Relaxed structures from a DFT study of an adlayer of CN on Al/Ni-terminated NiAl(110)

They can include metastable forms and reference structures, such as a clean host or a free molecule. Learned potentials proposed many of the starting structures, and made any amorphous part.

A slab (Al32C12N12Ni32), relaxed in rev-vdW-DF2 with the first 32 atoms held:
88
Lattice="9.9787 0 0 -3.3262 9.408 0 0 0 22.5" pbc="T T F"
Ni 0 0 6
Al 2.495 0 6
Ni 4.989 0 6
Al 7.484 0 6
Al -0.832 2.352 6
Ni 1.663 2.352 6
Al 4.158 2.352 6
Ni 6.652 2.352 6
Ni -1.663 4.704 6
Al 0.832 4.704 6
Ni 3.326 4.704 6
Al 5.821 4.704 6
Al -2.495 7.056 6
Ni 0 7.056 6
Al 2.495 7.056 6
Ni 4.989 7.056 6
Al 0.832 1.176 8.037
Ni 3.326 1.176 8.037
Al 5.821 1.176 8.037
Ni 8.316 1.176 8.037
Ni 0 3.528 8.037
Al 2.495 3.528 8.037
Ni 4.989 3.528 8.037
Al 7.484 3.528 8.037
Al -0.832 5.88 8.037
Ni 1.663 5.88 8.037
Al 4.158 5.88 8.037
Ni 6.653 5.88 8.037
Ni -1.663 8.232 8.037
Al 0.832 8.232 8.037
Ni 3.326 8.232 8.037
Al 5.821 8.232 8.037
Al 2.5 0 9.954
Al 7.489 0 9.954
Al 0.837 4.704 9.954
Al 5.826 4.704 9.954
Ni 1.614 2.328 10.139
Ni 6.603 2.329 10.139
Al 4.122 2.372 10.059
Al 9.111 2.372 10.059
Ni -0.049 7.032 10.139
Ni 4.94 7.033 10.139
Al 2.459 7.075 10.059
Al 7.448 7.076 10.059
Ni 0.021 0.07 10.18
Ni 5.011 0.071 10.181
Ni -1.642 4.774 10.18
Ni 3.348 4.775 10.181
Ni 3.145 1.05 11.955
Ni 8.134 1.051 11.954
Ni 0.058 3.662 11.97
Ni 5.049 3.662 11.969
Ni 1.482 5.754 11.955
Ni 6.472 5.754 11.954
Ni -1.604 8.365 11.969
Ni 3.385 8.366 11.969
Al 2.46 3.559 12.062
Al 7.45 3.559 12.061
Al 0.797 8.262 12.062
Al 5.787 8.263 12.062
Al 0.728 1.221 12.448
Al 5.718 1.221 12.448
Al -0.935 5.925 12.449
Al 4.055 5.925 12.447
C -0.916 2.648 13.175
C 4.073 2.648 13.174
C -2.579 7.351 13.174
C 2.41 7.352 13.174
C 1.131 4.479 13.457
C 6.121 4.479 13.456
C -0.531 9.183 13.457
C 4.457 9.184 13.456
N 2.965 2.423 13.616
N 7.956 2.425 13.621
N 1.302 7.127 13.617
N 6.292 7.129 13.618
C 0.521 1.165 14.392
C 5.511 1.163 14.392
C -1.143 5.867 14.393
C 3.848 5.868 14.391
N 1.312 4.34 14.619
N 6.3 4.342 14.618
N -0.352 9.044 14.619
N 4.636 9.046 14.618
N 0.437 1.26 15.553
N 5.426 1.262 15.554
N -1.226 5.963 15.555
N 3.764 5.966 15.553

A slab (Al32C12N12Ni32), relaxed in rev-vdW-DF2 with the first 32 atoms held:
88
Lattice="9.9787 0 0 -3.3262 9.408 0 0 0 22.5" pbc="T T F"
Ni 0 0 6
Al 2.495 0 6
Ni 4.989 0 6
Al 7.484 0 6
Al -0.832 2.352 6
Ni 1.663 2.352 6
Al 4.158 2.352 6
Ni 6.652 2.352 6
Ni -1.663 4.704 6
Al 0.832 4.704 6
Ni 3.326 4.704 6
Al 5.821 4.704 6
Al -2.495 7.056 6
Ni 0 7.056 6
Al 2.495 7.056 6
Ni 4.989 7.056 6
Al 0.832 1.176 8.037
Ni 3.326 1.176 8.037
Al 5.821 1.176 8.037
Ni 8.316 1.176 8.037
Ni 0 3.528 8.037
Al 2.495 3.528 8.037
Ni 4.989 3.528 8.037
Al 7.484 3.528 8.037
Al -0.832 5.88 8.037
Ni 1.663 5.88 8.037
Al 4.158 5.88 8.037
Ni 6.653 5.88 8.037
Ni -1.663 8.232 8.037
Al 0.832 8.232 8.037
Ni 3.326 8.232 8.037
Al 5.821 8.232 8.037
Al 9.133 2.325 9.936
Al 2.512 7.079 9.937
Al 0.848 4.721 10.008
Al 5.797 4.677 10.048
Al -2.501 7.091 10.038
Al 4.149 9.393 10.003
Al 2.469 0.014 10.111
Ni 4.949 0.023 10.129
Ni 6.628 2.347 10.123
Ni 1.663 2.368 10.141
Al 4.149 2.361 10.103
Ni -1.648 4.692 10.057
Ni 0.007 7.08 10.099
Ni 3.334 4.717 10.166
Ni 6.64 9.393 10.171
Ni 5.004 7.03 10.262
Ni -0.103 3.428 11.821
Ni 8.318 1.229 11.899
Ni 6.648 5.853 11.914
Ni 1.766 6.044 11.853
Ni 3.206 8.219 11.912
Al -0.985 5.999 12.095
Al 0.791 1.205 12.246
Ni 3.315 1.172 12.201
Al 5.815 1.186 12.196
Al 2.574 3.493 12.191
Ni 4.999 3.587 12.215
Al 7.48 3.552 12.234
Al 0.761 8.245 12.242
Ni -1.793 8.278 12.208
Al 5.703 8.177 12.39
Al 4.191 5.958 12.464
C 0.332 5.056 13.11
N 1.316 4.382 13.25
C 7.421 0.051 13.257
C 9.085 2.386 13.347
C 2.398 7.116 13.399
C 6.009 2.809 13.645
C 7.382 5.328 13.552
C 4.331 0.478 13.663
C 2.309 1.837 13.671
C 4.052 4.234 13.738
C -0.764 7.625 13.67
C -2.792 8.981 13.683
C 5.161 6.831 14.039
N 7.406 0.056 14.446
N -0.797 2.566 14.515
N 7.833 5.017 14.596
N 2.309 6.964 14.571
N 6.343 2.568 14.749
N 4.663 0.261 14.773
N 1.966 2.092 14.768
N 3.652 4.408 14.832
N -0.436 7.346 14.766
N -3.091 9.302 14.779
N 5.48 6.922 15.162

A slab (Al32C12N12Ni32), relaxed in rev-vdW-DF2 with the first 32 atoms held:
88
Lattice="9.9787 0 0 -3.3262 9.408 0 0 0 22.5" pbc="T T F"
Ni 0 0 6
Al 2.495 0 6
Ni 4.989 0 6
Al 7.484 0 6
Al -0.832 2.352 6
Ni 1.663 2.352 6
Al 4.158 2.352 6
Ni 6.652 2.352 6
Ni -1.663 4.704 6
Al 0.832 4.704 6
Ni 3.326 4.704 6
Al 5.821 4.704 6
Al -2.495 7.056 6
Ni 0 7.056 6
Al 2.495 7.056 6
Ni 4.989 7.056 6
Al 0.832 1.176 8.037
Ni 3.326 1.176 8.037
Al 5.821 1.176 8.037
Ni 8.316 1.176 8.037
Ni 0 3.528 8.037
Al 2.495 3.528 8.037
Ni 4.989 3.528 8.037
Al 7.484 3.528 8.037
Al -0.832 5.88 8.037
Ni 1.663 5.88 8.037
Al 4.158 5.88 8.037
Ni 6.653 5.88 8.037
Ni -1.663 8.232 8.037
Al 0.832 8.232 8.037
Ni 3.326 8.232 8.037
Al 5.821 8.232 8.037
Al 0.834 4.697 9.936
Al 2.506 0.002 9.951
Al 5.828 4.702 9.96
Al 4.165 9.403 9.966
Ni 1.625 2.324 10.135
Ni 6.607 2.326 10.148
Al 4.137 2.367 10.068
Al 9.114 2.365 10.057
Ni 3.35 4.748 10.149
Ni -0.035 7.022 10.142
Al 2.468 7.074 10.056
Al 7.45 7.08 10.053
Ni 0.023 0.07 10.189
Ni 5.007 0.066 10.173
Ni -1.642 4.767 10.164
Ni 4.928 7.023 10.169
Ni 0.088 3.659 11.949
Ni 6.516 5.758 11.948
Ni 3.19 1.037 11.958
Ni 8.129 1.063 11.966
Ni 5.049 3.688 11.996
Ni 1.502 5.743 11.959
Ni -1.592 8.385 11.961
Ni 3.384 8.389 11.959
Al 2.478 3.548 12.053
Al 7.462 3.556 12.063
Al 0.812 8.243 12.068
Al 5.775 8.267 12.072
Al 0.751 1.224 12.44
Al -0.917 5.927 12.38
Al 4.072 5.93 12.41
Al 5.725 1.226 12.518
C 2.216 6.984 13.15
C -0.882 2.643 13.153
C 4.073 2.656 13.2
C -2.56 7.348 13.152
C 1.131 4.499 13.455
C 6.164 4.495 13.462
C -0.532 9.132 13.456
C 4.465 9.192 13.463
N 2.947 2.394 13.586
N 7.999 2.442 13.629
N 6.317 7.147 13.62
N 2.039 8.091 13.619
C -1.006 6 14.333
C 0.536 1.12 14.381
C 3.878 5.876 14.357
C 5.531 1.37 14.459
N 1.3 4.306 14.611
N 6.399 4.412 14.619
N -0.313 9.009 14.613
N 4.593 9.041 14.629
N 0.441 1.163 15.544
N 3.705 5.827 15.512
N -1.035 6.156 15.492
N 5.429 1.555 15.609

A slab (Al32C12N12Ni32), relaxed in rev-vdW-DF2 with the first 32 atoms held:
88
Lattice="9.9787 0 0 -3.3262 9.408 0 0 0 22.5" pbc="T T F"
Ni 0 0 6
Al 2.495 0 6
Ni 4.989 0 6
Al 7.484 0 6
Al -0.832 2.352 6
Ni 1.663 2.352 6
Al 4.158 2.352 6
Ni 6.652 2.352 6
Ni -1.663 4.704 6
Al 0.832 4.704 6
Ni 3.326 4.704 6
Al 5.821 4.704 6
Al -2.495 7.056 6
Ni 0 7.056 6
Al 2.495 7.056 6
Ni 4.989 7.056 6
Al 0.832 1.176 8.037
Ni 3.326 1.176 8.037
Al 5.821 1.176 8.037
Ni 8.316 1.176 8.037
Ni 0 3.528 8.037
Al 2.495 3.528 8.037
Ni 4.989 3.528 8.037
Al 7.484 3.528 8.037
Al -0.832 5.88 8.037
Ni 1.663 5.88 8.037
Al 4.158 5.88 8.037
Ni 6.653 5.88 8.037
Ni -1.663 8.232 8.037
Al 0.832 8.232 8.037
Ni 3.326 8.232 8.037
Al 5.821 8.232 8.037
Al 0.832 4.697 9.94
Al 5.821 4.697 9.94
Al -0.823 9.406 9.967
Al 4.166 9.406 9.967
Ni 1.622 2.324 10.146
Ni 6.612 2.324 10.147
Al 4.135 2.366 10.068
Al 9.124 2.366 10.068
Ni -1.642 4.747 10.137
Ni 3.348 4.747 10.137
Al 2.463 7.085 10.052
Al 7.452 7.085 10.052
Ni 0.014 0.075 10.182
Ni 5.003 0.074 10.182
Ni -0.056 7.018 10.173
Ni 4.934 7.018 10.173
Ni 1.545 5.745 11.945
Ni 6.535 5.745 11.944
Ni 3.174 1.06 11.972
Ni 8.163 1.061 11.973
Ni 0.081 3.695 11.979
Ni 5.069 3.696 11.979
Ni -1.613 8.414 11.959
Ni 3.377 8.413 11.959
Al 2.483 3.548 12.055
Al 7.471 3.547 12.056
Al 0.783 8.26 12.073
Al 5.773 8.261 12.072
Al -0.906 5.938 12.373
Al 4.084 5.939 12.374
Al 0.749 1.236 12.526
Al 5.737 1.235 12.522
C 2.223 7.004 13.127
C 7.211 7.005 13.127
C -0.888 2.666 13.188
C 4.101 2.665 13.188
C 1.171 4.53 13.463
C 6.16 4.53 13.462
C -0.537 9.16 13.469
C 4.452 9.161 13.469
N 2.98 2.428 13.601
N 7.971 2.429 13.602
N 2.006 8.092 13.62
N 6.995 8.093 13.62
C -0.981 6.014 14.326
C 4.008 6.013 14.326
C 0.548 1.357 14.468
C 5.537 1.358 14.463
N 1.396 4.394 14.617
N 6.386 4.395 14.617
N -0.385 9.024 14.634
N 4.604 9.024 14.634
N -1.105 6.023 15.488
N 3.883 6.02 15.489
N 0.432 1.526 15.618
N 5.424 1.528 15.614

A slab (Al32C16N16Ni32), relaxed in rev-vdW-DF2 with the first 32 atoms held:
96
Lattice="9.9787 0 0 -3.3262 9.408 0 0 0 22.5" pbc="T T F"
Ni 0 0 6
Al 2.495 0 6
Ni 4.989 0 6
Al 7.484 0 6
Al -0.832 2.352 6
Ni 1.663 2.352 6
Al 4.158 2.352 6
Ni 6.652 2.352 6
Ni -1.663 4.704 6
Al 0.832 4.704 6
Ni 3.326 4.704 6
Al 5.821 4.704 6
Al -2.495 7.056 6
Ni 0 7.056 6
Al 2.495 7.056 6
Ni 4.989 7.056 6
Al 0.832 1.176 8.037
Ni 3.326 1.176 8.037
Al 5.821 1.176 8.037
Ni 8.316 1.176 8.037
Ni 0 3.528 8.037
Al 2.495 3.528 8.037
Ni 4.989 3.528 8.037
Al 7.484 3.528 8.037
Al -0.832 5.88 8.037
Ni 1.663 5.88 8.037
Al 4.158 5.88 8.037
Ni 6.653 5.88 8.037
Ni -1.663 8.232 8.037
Al 0.832 8.232 8.037
Ni 3.326 8.232 8.037
Al 5.821 8.232 8.037
Ni 5.013 7.12 9.924
Al 7.446 0.019 9.992
Al -0.773 2.308 10.045
Al 4.17 2.347 9.998
Ni 1.698 2.363 10.017
Al 0.892 4.681 10.029
Ni 3.327 4.659 9.981
Al 2.508 7.022 9.988
Ni 6.598 9.325 9.966
Al -2.488 7.037 10.142
Ni 6.655 2.419 10.205
Ni -1.627 4.695 10.19
Al 5.849 4.79 10.152
Ni -0.022 7.022 10.202
Al -0.858 9.393 10.171
Ni 1.616 9.403 10.185
Ni 4.286 5.912 11.839
Ni 0.968 0.931 11.905
Ni 8.447 1.004 11.923
Ni 3.313 8.193 11.86
Ni 0.2 3.424 11.959
Ni 4.923 3.488 12.01
Ni 1.81 5.882 11.981
Ni 3.381 1.487 12.123
Al 7.677 3.353 12.214
Al -0.555 5.68 12.189
Al 0.898 8.171 12.177
Al 5.964 1.072 12.292
C -2.997 8.79 12.622
C 5.166 5.005 13.143
C 1.955 1.188 13.421
C 3.947 2.762 13.424
N 6.749 7.904 13.362
C 3.91 8.025 13.554
C 8.638 1.16 13.711
C 0.314 3.627 13.758
C 2.254 5.64 13.754
C -1.321 6.035 13.99
C 7.335 3.503 14.149
C 0.386 8.293 14.106
C 5.916 0.98 14.315
N 5.359 5.375 14.295
N 1.837 1.2 14.643
N 3.838 2.923 14.642
N 4.466 7.911 14.583
N 8.908 1.293 14.845
N 2.645 5.365 14.831
N 0.365 3.54 14.935
N -2.006 6.223 14.91
Al 6.168 7.049 15.068
N 0.205 8.659 15.206
N 7.147 3.527 15.297
N 5.512 0.921 15.413
Al 3.626 1.187 15.595
Al 4.163 4.552 15.697
Al 0.433 1.869 15.826
N 6.884 8.369 16.264
C 0.221 0.048 16.67
C 5.122 6.422 16.741
C 2.569 1.895 17.131
C 4.806 3.405 17.185
N 4.128 6.008 17.202
N 1.563 2.446 17.377
N 5.132 2.72 18.071

A slab (Al32C16N16Ni32), relaxed in rev-vdW-DF2 with the first 32 atoms held:
96
Lattice="9.9787 0 0 -3.3262 9.408 0 0 0 22.5" pbc="T T F"
Ni 0 0 6
Al 2.495 0 6
Ni 4.989 0 6
Al 7.484 0 6
Al -0.832 2.352 6
Ni 1.663 2.352 6
Al 4.158 2.352 6
Ni 6.652 2.352 6
Ni -1.663 4.704 6
Al 0.832 4.704 6
Ni 3.326 4.704 6
Al 5.821 4.704 6
Al -2.495 7.056 6
Ni 0 7.056 6
Al 2.495 7.056 6
Ni 4.989 7.056 6
Al 0.832 1.176 8.037
Ni 3.326 1.176 8.037
Al 5.821 1.176 8.037
Ni 8.316 1.176 8.037
Ni 0 3.528 8.037
Al 2.495 3.528 8.037
Ni 4.989 3.528 8.037
Al 7.484 3.528 8.037
Al -0.832 5.88 8.037
Ni 1.663 5.88 8.037
Al 4.158 5.88 8.037
Ni 6.653 5.88 8.037
Ni -1.663 8.232 8.037
Al 0.832 8.232 8.037
Ni 3.326 8.232 8.037
Al 5.821 8.232 8.037
Ni -0.012 0.033 10.022
Ni 6.66 2.323 10.024
Ni 3.295 4.703 10.026
Ni 8.279 4.732 10.026
Ni 5.031 7.033 10.022
Ni 0.029 7.059 10.027
Ni 4.971 0.011 10.061
Ni 1.679 2.336 10.06
Al -0.81 2.409 10.061
Al 0.786 4.664 10.06
Al 5.784 4.652 10.055
Al -2.455 7.113 10.059
Al 2.54 7.098 10.061
Al 4.134 9.353 10.062
Al 2.498 0.005 10.157
Al 4.151 2.344 10.152
Ni 8.314 1.178 11.823
Ni 1.661 5.882 11.82
Ni 6.654 5.882 11.82
Al 0.769 1.115 12.074
Al 5.879 1.235 12.069
Al 7.495 3.535 12.102
Al 2.521 3.602 12.064
Al -0.833 5.858 12.108
Al 4.157 5.908 12.089
Al 0.799 8.155 12.076
Al 5.813 8.232 12.1
Ni 3.32 1.174 12.247
Ni 5.036 3.616 12.331
Ni -0.009 3.526 12.394
Ni -1.718 8.145 12.356
Ni 3.341 8.237 12.402
N 4.49 0.348 13.629
N 2.163 2.011 13.647
C 1.173 2.7 13.555
C 2.155 9.064 13.562
C 6.082 2.78 13.666
C -1.156 4.329 13.685
C 3.892 4.342 13.65
C -0.571 7.421 13.684
C 4.492 7.423 13.676
C -2.769 8.992 13.69
N 6.563 2.307 14.636
N 3.219 4.701 14.555
N 8.236 4.708 14.639
N 5.099 6.983 14.59
N 0.07 7.107 14.626
N 0.095 0.082 14.657
N 3.399 0.974 16.45
N 0.77 3.79 16.469
N 3.535 8.914 16.58
C 2.387 0.838 17.009
C 0.914 4.825 16.98
C 7.015 0.551 17.068
N -2.335 6.854 17.154
C 6.653 6.254 17.267
C 5.475 5.559 17.401
N 4.473 4.979 17.52
C 7.18 1.8 17.616
C 1.078 6.043 17.595
C 1.191 0.694 17.671
N 7.309 2.869 18.058
N 1.207 7.067 18.131
N 0.178 0.579 18.231
